Relaxed crystal structures

La4Si2PSe2 (P-3m1), relaxed in PBEsol:
{"group": "P-3m1", "cell": {"a": 4.166, "c": 15.037}, "sites": [["P", "1a", 0, 0, 0], ["La", "2d", "1/3", "2/3", 0.1104], ["Se", "2d", "2/3", "1/3", 0.2363], ["La", "2c", 0, 0, 0.3634], ["Si", "2d", "1/3", "2/3", 0.4963]]}
